Relaxed surfaces of H4CaSrCl2Ba (P4/nmm)

Miller indices refer to the conventional cell with roughly a = 4.1 Å, c = 20.0 Å. A slab's termination, or an adsorbate's site, needn't be the most stable one. Unless it was free, the lattice is the bulk crystal's, which may come from another functional.

A (001) slab (2 Ba, 2 Ca, 4 Cl, 8 H and 2 Sr atoms), relaxed in r2SCAN with the first 9 atoms held:
18
Lattice="4.1117 0 0 0 4.1117 0 0 0 33.7002" pbc="T T F"
Ba 2.056 0 12.324
Cl 0 2.056 13.496
Cl 2.056 0 15.642
Sr 0 2.056 16.665
H 0 0 18.092
H 2.056 2.056 18.092
Ca 2.056 0 19.391
H 0 0 20.721
H 2.056 2.056 20.721
Cl 2.056 0 7.872
Ba 0 2.056 9.078
H 0 0 10.707
H 2.056 2.056 10.707
Ca 0 2.056 22.052
H 0 0 23.34
H 2.056 2.056 23.34
Sr 2.056 0 24.755
Cl 0 2.056 25.841

A (103) slab (6 Ba, 6 Ca, 12 Cl, 24 H and 6 Sr atoms), relaxed in r2SCAN with the first 20 atoms held:
54
Lattice="4.1117 0 0 0 23.5373 0 0 0 26.2348" pbc="T T F"
Cl 0 13.825 11.331
Cl 2.056 2.171 11.402
H 2.056 22.544 11.869
Cl 2.056 10.919 11.957
H 2.056 7.459 12.242
H 0 19.228 12.242
Sr 0 0.222 12.617
H 2.056 15.911 12.615
Ca 2.056 20.361 12.939
Ba 2.056 4.996 13.141
Ba 0 8.844 13.094
Ca 0 17.017 13.296
Sr 2.056 13.618 13.618
H 0 21.467 13.62
H 0 6.382 13.993
H 2.056 18.15 13.993
Cl 0 2.921 14.277
H 0 14.834 14.366
Cl 0 11.67 14.833
Cl 2.056 0.016 14.904
Cl 2.056 4.282 8.069
Cl 2.056 13.357 8.378
H 2.056 0.914 8.461
H 2.056 9.739 8.619
H 0 21.187 8.98
Sr 0 2.339 9.08
H 2.056 17.954 9.21
Ba 0 11.213 9.414
Ba 2.056 7.232 9.555
Ca 2.056 22.425 9.59
Ca 0 19.108 9.945
H 0 0.013 10.203
Sr 2.056 15.697 10.164
H 0 8.587 10.318
H 2.056 20.196 10.645
Cl 0 5.236 10.808
H 0 16.882 10.816
Cl 2.056 8.604 15.427
H 2.056 20.496 15.419
H 0 17.182 15.59
H 2.056 5.253 15.917
H 2.056 13.828 16.032
Sr 0 21.681 16.071
Ca 2.056 18.27 16.29
Ca 0 14.953 16.644
Ba 0 6.608 16.68
Ba 2.056 2.627 16.821
H 0 19.424 17.025
Sr 2.056 11.502 17.155
H 2.056 16.191 17.255
H 0 4.102 17.616
H 0 12.927 17.774
Cl 0 0.483 17.856
Cl 0 9.559 18.166

A (102) slab (6 Ba, 6 Ca, 12 Cl, 24 H and 6 Sr atoms), relaxed in r2SCAN:
54
Lattice="4.1117 0 0 0 21.6674 0 0 0 27.3058" pbc="T T F"
Cl 2.056 10.541 7.867
H 2.056 15.054 8.108
H 2.056 6.933 8.571
Ca 0 16.273 8.867
Cl 2.056 1.681 9.038
Ba 0 8.521 9.121
H 2.056 17.379 9.22
Sr 2.056 13.015 9.422
H 0 14.304 9.911
Ba 2.056 4.672 10.025
H 2.056 20.284 10.119
Sr 0 0.006 10.467
H 0 6.123 10.502
Cl 0 11.366 10.821
H 0 16.888 11.009
Ca 2.056 18.304 11.36
Cl 2.056 8.605 11.575
Cl 0 2.975 11.731
H 2.056 13.675 11.786
H 0 19.484 11.849
Ca 0 14.906 12.326
H 2.056 5.341 12.567
H 2.056 16.163 12.735
Cl 2.056 0.177 12.846
Sr 2.056 11.536 13.081
Ba 0 6.81 13.174
H 0 12.906 13.609
H 2.056 18.724 13.697
Ba 2.056 3.153 14.132
Sr 0 20.094 14.224
Cl 0 9.786 14.459
H 0 15.467 14.571
H 0 4.623 14.739
Ca 2.056 16.725 14.98
H 2.056 12.147 15.457
H 0 17.956 15.52
Cl 2.056 6.989 15.575
Cl 0 1.358 15.73
Ca 0 13.327 15.945
H 2.056 14.743 16.297
Cl 2.056 20.265 16.485
H 2.056 3.841 16.803
Sr 2.056 9.957 16.839
H 0 11.347 17.186
Ba 0 5.291 17.281
H 2.056 17.326 17.395
Sr 0 18.616 17.884
H 0 14.252 18.086
Ba 2.056 1.443 18.185
Cl 0 8.282 18.268
Ca 2.056 15.357 18.439
H 0 3.03 18.735
H 0 16.576 19.198
Cl 0 21.09 19.439

A (107) slab (10 Ba, 10 Ca, 20 Cl, 40 H and 10 Sr atoms), relaxed in r2SCAN with the first 45 atoms held:
90
Lattice="4.1117 0 0 0 35.0751 0 0 0 29.8667" pbc="T T F"
H 2.056 11.272 12.215
Ca 2.056 8.843 12.324
H 2.056 6.396 12.407
H 0 23.933 12.407
Cl 2.056 28.906 12.353
H 2.056 1.519 12.6
Ba 0 26.55 12.567
Sr 2.056 34.092 12.604
Cl 0 31.82 12.939
Cl 2.056 14.36 13.05
H 0 9.585 13.39
Sr 0 12.088 13.386
Ba 2.056 19.63 13.423
H 0 4.709 13.582
Cl 0 17.273 13.636
H 2.056 22.246 13.582
Ca 0 2.261 13.665
H 0 34.907 13.775
H 2.056 7.898 14.565
Ca 2.056 5.469 14.674
Cl 2.056 25.532 14.703
H 2.056 3.022 14.757
H 0 20.559 14.757
Ba 0 23.176 14.917
H 2.056 33.22 14.95
Sr 2.056 30.717 14.954
Cl 0 28.446 15.289
Cl 2.056 10.986 15.4
H 0 6.211 15.74
Sr 0 8.714 15.736
Ba 2.056 16.256 15.773
H 0 1.335 15.932
H 2.056 18.872 15.932
Cl 0 13.899 15.986
Ca 0 33.962 16.015
H 0 31.533 16.125
H 2.056 4.524 16.914
Ca 2.056 2.095 17.024
H 0 17.185 17.107
Cl 2.056 22.158 17.053
H 2.056 34.723 17.107
Ba 0 19.802 17.267
Sr 2.056 27.343 17.303
H 2.056 29.846 17.3
Cl 0 25.072 17.639
H 2.056 7.963 7.928
Cl 0 3.432 8.091
Sr 2.056 5.593 8.189
H 0 11.071 9.019
H 0 6.404 9.132
Ca 0 8.831 9.142
H 2.056 14.264 9.792
H 2.056 9.479 10.136
Ca 2.056 12.059 10.082
Sr 2.056 2.295 10.313
H 2.056 4.781 10.369
Cl 0 0.129 10.472
Cl 2.056 17.429 10.688
Sr 0 15.426 10.937
H 0 12.765 11.075
H 2.056 25.578 11.116
Cl 0 20.814 11.233
Ba 2.056 23.091 11.205
H 0 7.959 11.285
H 0 3.188 11.417
Ca 0 5.578 11.455
Cl 2.056 7.569 17.716
H 0 2.833 18.029
Ba 2.056 12.728 18.076
Sr 0 5.334 18.159
Ca 0 30.597 18.211
H 0 33.267 18.214
H 2.056 15.324 18.316
Cl 0 10.376 18.489
H 0 28.39 18.5
H 2.056 1.135 19.231
Ca 2.056 33.805 19.211
H 2.056 31.581 19.288
H 0 13.584 19.468
Cl 2.056 18.588 19.472
Ba 0 16.28 19.603
Sr 0 1.922 20.206
Cl 2.056 4.003 20.203
H 0 34.651 20.496
Ba 2.056 9.056 20.585
Cl 0 6.859 20.737
H 2.056 11.802 20.651
Ba 0 12.657 21.793
Cl 2.056 14.999 21.838
H 0 10.117 21.974
